Relaxed structures from a DFT study of interstitial B at the coincidence interface of NiAl(110) with O-terminated α-quartz SiO2(0001)

They can include metastable forms and reference structures, such as a clean host or a free molecule. Learned potentials proposed many of the starting structures, and made any amorphous part.

A periodic cell (Al64BNi64), relaxed in r2SCAN:
129
Lattice="11.455 0 0 0 11.455 0 0 0 11.455" pbc="T T T"
Al 1.431 1.444 1.437
Al 1.431 4.304 1.429
Al 4.29 4.297 1.421
Al 7.158 4.289 1.409
Al 10.027 4.297 1.421
Al 1.431 7.137 1.429
Al 4.29 7.144 1.421
Al 10.026 7.144 1.421
Al 7.158 7.152 1.41
Al 1.431 9.998 1.436
Al 4.223 1.467 1.461
Al 7.158 1.502 1.494
Al 10.094 1.469 1.462
Al 7.158 9.938 1.494
Al 4.223 9.973 1.461
Al 10.093 9.974 1.46
Ni 5.732 5.721 2.843
Ni 8.584 5.72 2.843
Ni 5.702 11.448 2.847
Ni 8.615 11.448 2.848
Ni 0.018 2.885 2.88
Ni 2.845 2.885 2.88
Ni 5.705 2.867 2.86
Ni 8.609 2.867 2.86
Ni 2.867 5.721 2.863
Ni 11.449 5.72 2.863
Ni 0.016 8.556 2.879
Ni 2.844 8.556 2.879
Ni 5.706 8.574 2.86
Ni 8.611 8.574 2.86
Ni 0.016 11.448 2.884
Ni 2.845 11.448 2.884
Al 1.431 1.435 4.298
Al 4.291 1.428 4.29
Al 7.158 1.417 4.282
Al 10.026 1.428 4.29
Al 1.431 4.305 4.298
Al 4.302 4.296 4.289
Al 7.158 4.287 4.28
Al 10.014 4.296 4.289
Al 1.431 7.137 4.297
Al 4.302 7.145 4.289
Al 10.014 7.145 4.289
Al 7.158 7.154 4.28
Al 1.43 10.006 4.297
Al 4.29 10.013 4.29
Al 7.159 10.025 4.282
Al 10.026 10.014 4.29
Ni 2.868 2.87 5.714
Ni 5.732 2.851 5.714
Ni 8.584 2.85 5.714
Ni 11.449 2.87 5.714
Ni 2.877 5.721 5.713
Ni 5.742 5.721 5.713
Ni 8.575 5.72 5.714
Ni 11.439 5.721 5.714
Ni 2.867 8.571 5.713
Ni 5.733 8.591 5.714
Ni 8.584 8.591 5.713
Ni 11.449 8.571 5.713
Ni 0 11.448 5.714
Ni 2.862 11.448 5.713
Ni 5.725 11.447 5.714
Ni 8.591 11.449 5.713
Al 1.431 1.435 7.13
Al 4.291 1.428 7.137
Al 7.158 1.417 7.146
Al 10.026 1.428 7.137
Al 1.431 4.305 7.129
Al 4.302 4.297 7.138
Al 7.158 4.288 7.147
Al 10.014 4.296 7.138
Al 1.43 7.137 7.13
Al 4.302 7.145 7.138
Al 10.014 7.145 7.138
Al 7.159 7.154 7.147
Al 1.431 10.006 7.13
Al 4.29 10.013 7.137
Al 7.158 10.024 7.146
Al 10.026 10.014 7.137
Ni 0.018 2.885 8.547
Ni 2.845 2.886 8.548
Ni 0.016 8.556 8.548
Ni 2.844 8.556 8.548
Ni 0.017 11.448 8.543
Ni 2.845 11.448 8.543
Ni 5.706 2.867 8.567
Ni 8.61 2.867 8.567
Ni 2.867 5.721 8.564
Ni 5.732 5.721 8.584
Ni 8.585 5.721 8.584
Ni 11.449 5.721 8.565
Ni 5.707 8.574 8.567
Ni 8.611 8.575 8.568
Ni 5.702 11.448 8.579
Ni 8.614 11.448 8.58
Al 7.158 1.503 9.933
Al 7.158 9.939 9.933
Al 1.431 1.443 9.99
Al 4.223 1.467 9.966
Al 10.094 1.469 9.965
Al 1.431 4.304 9.998
Al 4.29 4.297 10.006
Al 7.158 4.288 10.018
Al 10.027 4.297 10.006
Al 1.431 7.138 9.998
Al 4.29 7.144 10.006
Al 10.027 7.145 10.007
Al 7.158 7.152 10.018
Al 1.431 9.998 9.991
Al 4.223 9.973 9.966
Al 10.093 9.975 9.967
Ni 0.017 2.891 11.441
Ni 2.844 2.891 11.441
Ni 5.699 2.855 11.441
Ni 8.617 2.855 11.441
Ni 0 5.721 11.441
Ni 2.861 5.72 11.441
Ni 5.725 5.721 11.441
Ni 8.592 5.72 11.441
Ni 0.017 8.55 11.441
Ni 2.845 8.55 11.441
Ni 5.701 8.585 11.441
Ni 8.615 8.586 11.441
Ni 0.058 11.449 11.441
Ni 2.804 11.448 11.441
Ni 5.37 11.447 11.441
B 7.159 11.448 11.441
Ni 8.947 11.452 11.441

A periodic cell (Al64BNi64), relaxed in r2SCAN:
129
Lattice="11.455 0 0 0 11.455 0 0 0 11.455" pbc="T T T"
Ni 8.586 2.848 -0.001
Ni 2.858 2.88 0.003
Ni 5.731 2.876 0.015
Ni 11.441 2.875 0.014
Ni 2.859 5.738 0.041
Ni 5.751 5.735 0.034
Ni 8.587 5.713 0.018
Ni 11.422 5.736 0.034
Ni 2.858 8.562 0.041
Ni 5.752 8.563 0.034
Ni 8.587 8.587 0.018
Ni 11.421 8.565 0.033
Ni 2.859 11.419 0.003
Ni 5.732 11.425 0.015
Ni 11.441 11.424 0.014
Ni 8.585 11.451 -0.001
Al 1.435 1.422 1.436
Al 4.282 1.423 1.437
Al 7.153 1.423 1.435
Al 10.02 1.422 1.435
Al 1.424 4.29 1.445
Al 4.293 4.29 1.445
Al 7.162 4.278 1.444
Al 10.011 4.278 1.444
Al 1.424 10.01 1.445
Al 4.293 10.009 1.445
Al 7.162 10.021 1.444
Al 10.011 10.022 1.444
Al 4.302 7.15 1.452
Al 7.171 7.15 1.452
Al 1.416 7.15 1.453
Al 10.003 7.15 1.452
Ni 8.586 0.005 2.868
Ni 0.001 2.848 2.869
Ni 5.717 2.848 2.868
Ni 8.587 2.84 2.868
Ni 2.858 2.855 2.869
Ni 2.859 5.718 2.868
Ni 5.736 5.713 2.868
Ni 8.587 5.704 2.868
Ni 11.437 5.713 2.868
Ni 2.858 8.581 2.869
Ni 5.736 8.586 2.869
Ni 8.587 8.596 2.869
Ni 11.437 8.587 2.869
Ni 2.859 11.444 2.868
Ni 0 11.452 2.869
Ni 5.717 11.452 2.868
Al 1.435 1.422 4.301
Al 4.282 1.423 4.3
Al 7.153 1.423 4.302
Al 10.019 1.422 4.302
Al 1.424 4.29 4.292
Al 4.293 4.29 4.292
Al 7.162 4.278 4.292
Al 10.011 4.279 4.293
Al 1.416 7.15 4.285
Al 4.301 7.15 4.284
Al 7.171 7.15 4.284
Al 10.002 7.15 4.285
Al 1.424 10.01 4.292
Al 4.293 10.009 4.292
Al 7.162 10.021 4.293
Al 10.011 10.022 4.293
Ni 8.587 2.848 5.738
Ni 2.859 2.881 5.734
Ni 5.733 2.876 5.721
Ni 11.44 2.874 5.723
Ni 2.859 5.738 5.697
Ni 5.752 5.736 5.703
Ni 8.586 5.713 5.72
Ni 11.421 5.736 5.703
Ni 2.858 8.562 5.697
Ni 5.752 8.564 5.702
Ni 8.586 8.587 5.719
Ni 11.421 8.565 5.703
Ni 2.859 11.419 5.735
Ni 5.733 11.424 5.721
Ni 11.441 11.425 5.723
Ni 8.586 11.452 5.738
Al 1.351 1.423 7.088
Al 4.369 1.422 7.085
Al 1.383 4.359 7.12
Al 4.333 4.358 7.121
Al 4.309 7.15 7.145
Al 1.408 7.15 7.145
Al 1.385 9.943 7.122
Al 4.334 9.941 7.12
Al 7.154 1.422 7.172
Al 10.018 1.423 7.172
Al 7.163 4.29 7.162
Al 10.01 4.29 7.161
Al 7.17 7.15 7.153
Al 10.002 7.15 7.153
Al 7.162 10.009 7.161
Al 10.009 10.01 7.161
B 2.861 1.423 8.595
Ni 5.72 2.881 8.596
Ni 8.587 2.855 8.596
Ni 11.452 2.88 8.597
Ni 2.856 3.211 8.593
Ni 5.758 5.737 8.597
Ni 8.586 5.719 8.597
Ni 11.414 5.738 8.596
Ni 2.859 5.778 8.595
Ni 2.859 8.522 8.595
Ni 5.758 8.562 8.596
Ni 8.586 8.581 8.596
Ni 11.415 8.563 8.596
Ni 2.862 11.089 8.597
Ni 5.719 11.419 8.595
Ni 8.585 11.445 8.596
Ni 11.452 11.419 8.596
Al 7.153 1.422 10.02
Al 10.018 1.422 10.02
Al 7.163 4.29 10.031
Al 10.01 4.29 10.031
Al 4.309 7.15 10.047
Al 1.409 7.15 10.046
Al 7.17 7.15 10.039
Al 10.002 7.15 10.039
Al 7.162 10.01 10.031
Al 10.01 10.01 10.03
Al 1.351 1.422 10.105
Al 4.367 1.422 10.105
Al 1.385 4.358 10.071
Al 4.332 4.357 10.07
Al 1.385 9.942 10.07
Al 4.334 9.941 10.072

A periodic cell (Al64BNi64), relaxed in r2SCAN:
129
Lattice="11.455 0 0 0 11.455 0 0 0 11.455" pbc="T T T"
Ni 5.734 2.862 -0.001
Ni 5.734 5.733 0.008
Ni 5.734 8.603 -0.001
B 0.006 0.005 1.424
Al 4.301 1.429 1.424
Al 7.166 1.428 1.424
Al 1.514 1.514 1.424
Al 9.954 1.515 1.425
Al 1.429 4.301 1.424
Al 4.3 4.299 1.424
Al 7.167 4.299 1.424
Al 10.038 4.301 1.424
Al 1.43 7.165 1.424
Al 4.3 7.166 1.424
Al 7.167 7.166 1.425
Al 10.038 7.164 1.424
Al 1.514 9.951 1.424
Al 4.302 10.037 1.425
Al 7.166 10.037 1.424
Al 9.953 9.951 1.424
Ni 5.734 2.862 2.85
Ni 2.864 5.732 2.85
Ni 5.734 5.732 2.841
Ni 5.734 8.603 2.849
Ni 2.867 0.005 2.882
Ni 5.734 0.005 2.858
Ni 8.601 0.005 2.882
Ni 0.006 2.868 2.883
Ni 2.879 2.879 2.877
Ni 8.588 2.879 2.877
Ni 0.006 5.732 2.858
Ni 8.604 5.733 2.85
Ni 0.006 8.598 2.883
Ni 2.879 8.586 2.877
Ni 8.588 8.587 2.877
Ni 0.005 0.006 3.213
Al 4.31 1.44 4.292
Al 7.158 1.44 4.293
Al 1.442 4.309 4.293
Al 4.309 4.308 4.281
Al 7.158 4.308 4.28
Al 10.026 4.309 4.293
Al 1.441 7.156 4.293
Al 4.309 7.157 4.28
Al 7.158 7.157 4.281
Al 10.026 7.156 4.293
Al 4.31 10.026 4.292
Al 7.157 10.025 4.292
Al 1.481 1.48 4.36
Al 9.986 1.48 4.36
Al 1.481 9.986 4.359
Al 9.986 9.985 4.36
Ni 2.904 0.005 5.737
Ni 5.734 0.005 5.721
Ni 8.563 0.005 5.739
Ni 0.007 2.904 5.739
Ni 2.9 2.897 5.738
Ni 5.734 2.882 5.715
Ni 8.568 2.898 5.738
Ni 0.006 5.733 5.721
Ni 2.884 5.733 5.715
Ni 5.734 5.733 5.705
Ni 8.584 5.733 5.715
Ni 0.006 8.562 5.739
Ni 2.899 8.567 5.738
Ni 5.733 8.584 5.715
Ni 8.568 8.568 5.738
Ni 0.006 0.005 5.78
Al 4.318 1.448 7.152
Al 7.15 1.447 7.152
Al 1.457 1.456 7.152
Al 10.011 1.456 7.152
Al 1.449 4.316 7.152
Al 4.318 4.317 7.152
Al 7.149 4.317 7.152
Al 10.018 4.316 7.152
Al 1.449 7.149 7.152
Al 4.318 7.148 7.152
Al 7.149 7.149 7.152
Al 10.018 7.149 7.152
Al 1.457 10.009 7.152
Al 4.317 10.018 7.152
Al 7.15 10.018 7.152
Al 10.011 10.009 7.152
Ni 0.006 0.005 8.524
Ni 2.904 0.005 8.565
Ni 5.734 0.005 8.583
Ni 8.563 0.005 8.566
Ni 0.006 2.904 8.565
Ni 2.9 2.897 8.566
Ni 5.734 2.882 8.588
Ni 8.568 2.898 8.566
Ni 0.006 5.732 8.582
Ni 2.883 5.733 8.588
Ni 5.734 5.733 8.599
Ni 8.584 5.733 8.588
Ni 0.006 8.562 8.565
Ni 2.899 8.568 8.566
Ni 5.734 8.584 8.589
Ni 8.568 8.568 8.566
Al 1.481 1.48 9.944
Al 9.987 1.48 9.944
Al 1.481 9.985 9.943
Al 9.986 9.985 9.944
Al 4.31 1.44 10.011
Al 7.157 1.44 10.011
Al 1.441 4.309 10.01
Al 4.309 4.308 10.023
Al 7.158 4.308 10.023
Al 10.026 4.309 10.011
Al 1.441 7.156 10.01
Al 4.309 7.157 10.024
Al 7.158 7.157 10.023
Al 10.026 7.156 10.01
Al 4.31 10.025 10.011
Al 7.157 10.026 10.011
Ni 0.007 0.004 11.09
Ni 2.867 0.005 11.422
Ni 5.733 0.005 11.446
Ni 8.601 0.005 11.422
Ni 0.006 2.868 11.421
Ni 2.88 2.879 11.427
Ni 8.588 2.879 11.427
Ni 0.007 5.733 11.446
Ni 0.006 8.597 11.42
Ni 2.88 8.587 11.427
Ni 8.588 8.586 11.427
Ni 2.863 5.732 11.453
Ni 8.604 5.733 11.454

A periodic cell (Al64BNi64), relaxed in r2SCAN:
129
Lattice="11.455 0 0 0 11.455 0 0 0 11.455" pbc="T T T"
B 1.43 0.004 0.003
Ni 3.218 0.008 0.004
Ni 5.785 0.004 0.003
Ni 8.53 0.004 0.003
Ni 11.096 0.003 0.003
Ni 2.888 2.866 0.003
Ni 5.743 2.902 0.004
Ni 8.571 2.902 0.003
Ni 11.428 2.865 0.003
Ni 2.864 5.731 0.003
Ni 5.727 5.732 0.003
Ni 8.588 5.731 0.003
Ni 11.452 5.732 0.004
Ni 2.888 8.597 0.003
Ni 5.744 8.56 0.004
Ni 8.572 8.561 0.003
Ni 11.427 8.597 0.003
Al 1.43 4.3 1.427
Al 4.299 4.308 1.439
Al 7.157 4.315 1.446
Al 10.017 4.308 1.438
Al 7.158 7.148 1.446
Al 1.43 7.163 1.427
Al 4.298 7.155 1.438
Al 10.017 7.155 1.438
Al 1.431 1.513 1.512
Al 4.365 1.48 1.479
Al 7.158 1.454 1.454
Al 9.95 1.478 1.478
Al 1.43 9.949 1.511
Al 4.364 9.985 1.478
Al 7.157 10.009 1.454
Al 9.95 9.984 1.478
Ni 2.887 0.004 2.865
Ni 5.743 0.004 2.901
Ni 8.571 0.004 2.901
Ni 11.429 0.004 2.864
Ni 2.881 2.878 2.877
Ni 5.744 2.896 2.897
Ni 8.572 2.896 2.897
Ni 11.432 2.877 2.877
Ni 0.004 5.732 2.861
Ni 2.856 5.731 2.861
Ni 5.721 5.731 2.881
Ni 8.594 5.731 2.88
Ni 2.883 8.585 2.877
Ni 5.743 8.566 2.896
Ni 8.571 8.567 2.897
Ni 11.433 8.585 2.877
Al 1.43 1.427 4.299
Al 4.298 1.439 4.307
Al 7.157 1.446 4.315
Al 10.018 1.438 4.307
Al 1.43 4.298 4.298
Al 4.286 4.307 4.307
Al 7.158 4.316 4.315
Al 10.029 4.307 4.307
Al 7.157 7.147 4.315
Al 1.43 7.165 4.297
Al 4.286 7.155 4.306
Al 10.029 7.156 4.306
Al 1.43 10.036 4.299
Al 4.297 10.025 4.307
Al 7.157 10.017 4.314
Al 10.017 10.024 4.307
Ni 2.863 0.005 5.731
Ni 5.726 0.004 5.731
Ni 8.589 0.004 5.731
Ni 11.452 0.003 5.731
Ni 0.004 2.861 5.731
Ni 2.855 2.861 5.731
Ni 5.721 2.881 5.731
Ni 8.594 2.881 5.731
Ni 0.013 5.732 5.731
Ni 2.847 5.731 5.731
Ni 5.711 5.732 5.731
Ni 8.604 5.731 5.731
Ni 0.005 8.602 5.731
Ni 2.856 8.601 5.731
Ni 5.721 8.582 5.731
Ni 8.594 8.582 5.731
Al 7.158 1.446 7.147
Al 7.158 4.316 7.147
Al 7.157 7.147 7.147
Al 7.158 10.017 7.147
Al 1.43 1.427 7.163
Al 4.298 1.439 7.155
Al 10.018 1.438 7.155
Al 1.43 4.298 7.164
Al 4.286 4.307 7.155
Al 10.029 4.307 7.155
Al 1.43 7.165 7.164
Al 4.286 7.156 7.155
Al 10.029 7.156 7.155
Al 1.43 10.035 7.163
Al 4.298 10.025 7.155
Al 10.017 10.024 7.155
Ni 2.886 0.004 8.597
Ni 5.744 0.004 8.56
Ni 8.572 0.004 8.56
Ni 11.429 0.004 8.597
Ni 2.882 2.878 8.584
Ni 5.744 2.896 8.565
Ni 8.572 2.897 8.565
Ni 11.433 2.878 8.584
Ni 0.004 5.732 8.601
Ni 2.856 5.731 8.601
Ni 5.721 5.731 8.581
Ni 8.594 5.732 8.581
Ni 2.883 8.585 8.585
Ni 5.743 8.567 8.565
Ni 8.571 8.567 8.565
Ni 11.434 8.585 8.585
Al 1.43 1.514 9.95
Al 4.366 1.48 9.983
Al 7.158 1.454 10.008
Al 9.95 1.478 9.984
Al 1.43 4.3 10.035
Al 4.298 4.308 10.023
Al 7.157 4.315 10.016
Al 10.017 4.308 10.024
Al 7.158 7.148 10.016
Al 1.43 7.163 10.035
Al 4.298 7.155 10.024
Al 10.016 7.155 10.023
Al 1.43 9.95 9.95
Al 4.364 9.985 9.984
Al 7.157 10.009 10.008
Al 9.95 9.984 9.983

A periodic cell (Al64BNi64), relaxed in r2SCAN:
129
Lattice="11.455 0 0 0 11.455 0 0 0 11.455" pbc="T T T"
Ni 5.722 0.009 0.009
Ni 8.573 0.009 0.009
Ni 2.851 2.867 0.009
Ni 5.714 2.866 0.01
Ni 8.58 2.867 0.009
Ni 11.444 2.867 0.01
Ni 2.857 5.743 0.01
Ni 5.721 5.724 0.01
Ni 8.573 5.724 0.009
Ni 11.438 5.743 0.01
Ni 2.866 8.594 0.009
Ni 5.73 8.594 0.009
Ni 8.564 8.594 0.01
Ni 11.428 8.594 0.009
Ni 2.856 11.445 0.009
Ni 11.438 11.445 0.009
Al 1.42 1.425 1.426
Al 4.279 1.432 1.433
Al 7.147 1.443 1.442
Al 10.015 1.432 1.433
Al 1.42 4.309 1.426
Al 4.28 4.301 1.433
Al 7.147 4.29 1.442
Al 10.015 4.301 1.433
Al 1.42 7.178 1.425
Al 4.291 7.17 1.434
Al 7.147 7.161 1.443
Al 10.003 7.169 1.434
Al 1.419 10.01 1.425
Al 4.291 10.019 1.434
Al 7.147 10.027 1.443
Al 10.003 10.018 1.434
Ni 0.006 2.866 2.839
Ni 2.835 2.866 2.839
Ni 0.007 5.759 2.844
Ni 2.834 5.759 2.844
Ni 0.005 11.43 2.844
Ni 2.833 11.43 2.843
Ni 5.691 2.867 2.876
Ni 8.603 2.867 2.877
Ni 5.695 5.74 2.864
Ni 8.599 5.74 2.863
Ni 2.856 8.595 2.86
Ni 5.721 8.594 2.879
Ni 8.574 8.594 2.88
Ni 11.438 8.594 2.86
Ni 5.696 11.447 2.863
Ni 8.6 11.448 2.863
Al 7.147 1.356 4.228
Al 7.147 4.376 4.23
Al 1.419 1.416 4.287
Al 4.212 1.391 4.261
Al 10.082 1.393 4.263
Al 1.42 4.317 4.287
Al 4.212 4.341 4.262
Al 10.083 4.342 4.261
Al 1.42 7.178 4.294
Al 4.279 7.171 4.302
Al 7.147 7.162 4.313
Al 10.016 7.171 4.302
Al 1.42 10.011 4.294
Al 4.279 10.018 4.302
Al 7.147 10.026 4.314
Al 10.016 10.018 4.303
Ni 5.689 0.004 5.737
Ni 8.605 0.005 5.737
Ni 0.047 2.867 5.737
Ni 2.793 2.866 5.737
Ni 5.359 2.865 5.737
B 7.147 2.865 5.737
Ni 8.935 2.871 5.737
Ni 5.689 5.729 5.737
Ni 8.606 5.73 5.737
Ni 0.006 5.765 5.737
Ni 2.833 5.765 5.737
Ni 2.85 8.594 5.737
Ni 5.714 8.594 5.737
Ni 8.581 8.593 5.737
Ni 11.444 8.595 5.737
Ni 0.006 11.424 5.737
Ni 2.834 11.424 5.737
Al 1.42 1.416 7.188
Al 4.212 1.391 7.212
Al 7.147 1.356 7.246
Al 10.082 1.393 7.211
Al 1.42 4.317 7.187
Al 4.213 4.341 7.211
Al 10.083 4.342 7.213
Al 7.147 4.376 7.244
Al 1.42 7.178 7.18
Al 4.279 7.171 7.172
Al 7.147 7.163 7.16
Al 10.016 7.171 7.173
Al 1.42 10.011 7.18
Al 4.279 10.018 7.172
Al 7.147 10.026 7.161
Al 10.015 10.018 7.172
Ni 0.005 2.867 8.635
Ni 2.834 2.867 8.635
Ni 5.691 2.866 8.598
Ni 8.604 2.867 8.598
Ni 5.695 5.74 8.611
Ni 8.598 5.741 8.611
Ni 0.007 5.759 8.631
Ni 2.834 5.758 8.63
Ni 2.856 8.594 8.614
Ni 5.721 8.594 8.595
Ni 8.573 8.594 8.595
Ni 11.438 8.594 8.614
Ni 0.005 11.429 8.63
Ni 2.833 11.43 8.63
Ni 5.695 11.448 8.611
Ni 8.6 11.448 8.611
Al 1.419 1.424 10.048
Al 4.279 1.432 10.041
Al 7.147 1.443 10.033
Al 10.015 1.432 10.041
Al 1.42 4.309 10.048
Al 4.28 4.301 10.041
Al 7.147 4.29 10.032
Al 10.015 4.301 10.041
Al 1.42 7.178 10.049
Al 4.291 7.17 10.04
Al 7.147 7.161 10.031
Al 10.003 7.17 10.04
Al 1.42 10.01 10.049
Al 4.291 10.019 10.04
Al 7.147 10.027 10.031
Al 10.003 10.018 10.04

A periodic cell (Al64BNi64), relaxed in r2SCAN:
129
Lattice="11.455 0 0 0 11.455 0 0 0 11.455" pbc="T T T"
Al 1.422 1.424 1.429
Al 10.029 1.423 1.429
Al 1.414 4.283 1.437
Al 4.275 4.284 1.445
Al 7.176 4.284 1.445
Al 10.036 4.284 1.437
Al 1.421 7.143 1.429
Al 10.029 7.143 1.429
Al 1.429 10.011 1.418
Al 10.021 10.011 1.418
Al 4.251 1.491 1.47
Al 7.199 1.49 1.469
Al 4.251 7.077 1.469
Al 7.2 7.076 1.47
Al 4.215 10.011 1.505
Al 7.234 10.011 1.503
Ni 2.851 0.009 2.869
Ni 5.725 0.013 2.856
Ni 8.599 0.008 2.868
Ni 11.452 2.847 2.871
Ni 2.833 2.87 2.888
Ni 5.726 2.869 2.893
Ni 8.618 2.869 2.887
Ni 2.832 5.698 2.888
Ni 5.725 5.698 2.893
Ni 8.618 5.697 2.888
Ni 11.453 5.72 2.871
Ni 2.851 8.558 2.869
Ni 5.725 8.555 2.856
Ni 8.599 8.56 2.869
Ni 11.452 8.585 2.852
Ni 11.452 11.437 2.852
Al 1.422 1.412 4.298
Al 4.291 1.424 4.298
Al 7.16 1.423 4.299
Al 10.028 1.412 4.298
Al 1.413 4.284 4.306
Al 4.283 4.284 4.306
Al 7.168 4.284 4.306
Al 10.037 4.284 4.306
Al 4.29 7.143 4.298
Al 7.16 7.143 4.298
Al 1.422 7.155 4.298
Al 10.029 7.155 4.298
Al 1.431 10.011 4.289
Al 4.301 10.011 4.29
Al 7.149 10.012 4.29
Al 10.02 10.011 4.289
Ni 2.849 2.847 5.722
Ni 8.602 2.848 5.722
Ni 11.452 2.837 5.722
Ni 5.726 2.853 5.722
Ni 2.848 5.72 5.722
Ni 5.725 5.715 5.722
Ni 8.602 5.721 5.722
Ni 11.453 5.73 5.722
Ni 2.868 8.586 5.723
Ni 5.725 8.578 5.721
Ni 8.583 8.585 5.721
Ni 11.453 8.594 5.722
Ni 2.868 11.437 5.723
Ni 5.725 11.444 5.723
Ni 8.583 11.437 5.721
Ni 11.453 11.428 5.722
Al 1.422 1.412 7.147
Al 4.291 1.424 7.146
Al 7.16 1.424 7.146
Al 10.028 1.412 7.146
Al 1.414 4.284 7.138
Al 4.283 4.284 7.139
Al 7.167 4.284 7.138
Al 10.037 4.284 7.138
Al 4.29 7.144 7.145
Al 7.16 7.143 7.146
Al 1.422 7.155 7.146
Al 10.029 7.155 7.146
Al 1.431 10.011 7.155
Al 4.302 10.011 7.154
Al 7.149 10.011 7.154
Al 10.02 10.011 7.155
Ni 2.852 0.007 8.575
Ni 5.726 0.013 8.588
Ni 8.599 0.009 8.575
Ni 11.453 2.847 8.573
Ni 2.833 2.87 8.557
Ni 5.726 2.87 8.551
Ni 8.618 2.87 8.556
Ni 2.833 5.698 8.557
Ni 5.725 5.698 8.551
Ni 8.618 5.697 8.556
Ni 11.453 5.72 8.573
Ni 2.852 8.559 8.576
Ni 5.726 8.554 8.588
Ni 8.6 8.559 8.575
Ni 11.453 8.585 8.592
Ni 11.453 11.437 8.592
Al 4.217 10.012 9.941
Al 7.234 10.011 9.94
Al 1.422 1.424 10.015
Al 10.029 1.424 10.015
Al 4.25 1.492 9.974
Al 7.2 1.491 9.975
Al 1.415 4.284 10.007
Al 4.275 4.284 9.999
Al 7.176 4.284 9.999
Al 10.036 4.284 10.007
Al 1.421 7.144 10.015
Al 4.251 7.077 9.975
Al 7.2 7.076 9.974
Al 10.029 7.143 10.015
Al 1.43 10.011 10.026
Al 10.021 10.011 10.026
Ni 2.864 0.012 11.45
Ni 8.586 0.013 11.449
Ni 5.723 0.344 11.447
Ni 2.827 2.87 11.45
Ni 5.725 2.911 11.45
Ni 11.452 2.853 11.45
Ni 2.827 5.699 11.449
Ni 5.725 5.656 11.449
Ni 8.623 5.698 11.449
Ni 11.453 5.715 11.449
Ni 2.864 8.554 11.45
Ni 8.586 8.555 11.449
Ni 11.451 8.578 11.45
Ni -0.001 11.444 11.449
Ni 8.623 2.869 11.45
Ni 5.728 8.223 11.451
B 5.725 10.011 11.45

A periodic cell (Al64BNi64), relaxed in r2SCAN:
129
Lattice="11.455 0 0 0 11.455 0 0 0 11.455" pbc="T T T"
Ni 0.008 0.003 0.032
Ni 2.9 0.003 0.027
Ni 8.569 0.004 0.027
Ni 0.007 2.832 0.032
Ni 2.9 2.831 0.027
Ni 8.569 2.832 0.027
Ni 5.735 2.854 0.01
Ni 2.881 5.694 0.008
Ni 8.588 5.692 0.008
Ni 2.881 8.597 0.008
Ni 8.587 8.598 0.009
Ni 5.734 11.436 0.011
Al 1.449 1.418 1.445
Al 4.319 1.418 1.445
Al 7.15 1.418 1.446
Al 10.02 1.418 1.445
Al 1.442 4.277 1.437
Al 4.31 4.289 1.437
Al 7.159 4.289 1.437
Al 10.027 4.278 1.437
Al 1.43 7.146 1.429
Al 4.302 7.145 1.428
Al 7.168 7.145 1.428
Al 10.038 7.145 1.43
Al 1.442 10.012 1.438
Al 4.31 10.001 1.437
Al 7.159 10.001 1.437
Al 10.028 10.013 1.438
Ni 0.007 2.849 2.861
Ni 2.883 2.855 2.861
Ni 5.735 2.864 2.861
Ni 8.586 2.854 2.861
Ni 0.007 5.712 2.86
Ni 2.864 5.719 2.861
Ni 5.735 5.728 2.861
Ni 8.605 5.72 2.862
Ni 0.007 8.578 2.862
Ni 2.865 8.57 2.861
Ni 5.735 8.562 2.861
Ni 8.605 8.571 2.862
Ni 0.008 11.441 2.861
Ni 2.884 11.437 2.861
Ni 5.734 11.426 2.861
Ni 8.586 11.436 2.861
Al 1.449 1.418 4.278
Al 4.319 1.418 4.277
Al 7.151 1.418 4.277
Al 10.02 1.417 4.278
Al 1.441 4.277 4.285
Al 4.31 4.289 4.286
Al 7.159 4.289 4.286
Al 10.028 4.278 4.285
Al 1.431 7.145 4.293
Al 4.301 7.145 4.295
Al 7.168 7.145 4.295
Al 10.039 7.145 4.293
Al 1.442 10.013 4.285
Al 4.31 10.001 4.285
Al 7.159 10.001 4.286
Al 10.028 10.013 4.285
Ni 0.007 0.003 5.69
Ni 2.9 0.004 5.696
Ni 8.57 0.004 5.696
Ni 0.006 2.832 5.69
Ni 2.9 2.832 5.695
Ni 8.57 2.832 5.696
Ni 5.735 2.854 5.712
Ni 0.007 5.689 5.727
Ni 2.881 5.693 5.714
Ni 5.735 5.719 5.731
Ni 8.589 5.693 5.715
Ni 0.007 8.601 5.727
Ni 2.881 8.598 5.714
Ni 5.735 8.571 5.731
Ni 8.588 8.596 5.715
Ni 5.735 11.436 5.712
Al 1.457 1.418 7.138
Al 4.318 1.418 7.146
Al 7.151 1.417 7.146
Al 10.012 1.417 7.138
Al 1.482 4.21 7.114
Al 9.988 4.211 7.115
Al 1.516 7.145 7.079
Al 9.954 7.146 7.081
Al 1.482 10.08 7.114
Al 9.987 10.08 7.113
Al 4.311 4.277 7.154
Al 7.158 4.278 7.154
Al 4.303 7.145 7.165
Al 7.167 7.145 7.165
Al 4.311 10.013 7.154
Al 7.159 10.013 7.154
Ni 0.007 0.044 8.589
Ni 2.905 0.003 8.589
Ni 8.564 0.004 8.589
Ni 0.007 2.791 8.589
Ni 2.905 2.832 8.589
Ni 5.735 2.849 8.588
Ni 8.564 2.833 8.588
Ni 0.01 5.357 8.591
Ni 2.869 5.689 8.588
Ni 5.733 5.712 8.589
Ni 8.601 5.689 8.589
B 0.007 7.145 8.589
Ni 2.869 8.602 8.589
Ni 5.736 8.579 8.588
Ni 8.601 8.601 8.589
Ni 0.005 8.933 8.587
Ni 5.734 11.442 8.589
Al 1.458 1.418 10.04
Al 4.318 1.418 10.031
Al 7.151 1.417 10.031
Al 10.012 1.417 10.039
Al 4.311 4.277 10.024
Al 7.158 4.277 10.023
Al 4.303 7.145 10.012
Al 7.166 7.145 10.013
Al 4.311 10.013 10.023
Al 7.158 10.013 10.024
Al 1.483 4.21 10.065
Al 9.988 4.211 10.064
Al 1.516 7.145 10.097
Al 9.952 7.146 10.098
Al 1.481 10.079 10.063
Al 9.987 10.08 10.064
Ni 0.007 5.689 11.449
Ni 5.734 5.719 11.446
Ni 0.007 8.602 11.45
Ni 5.734 8.571 11.447
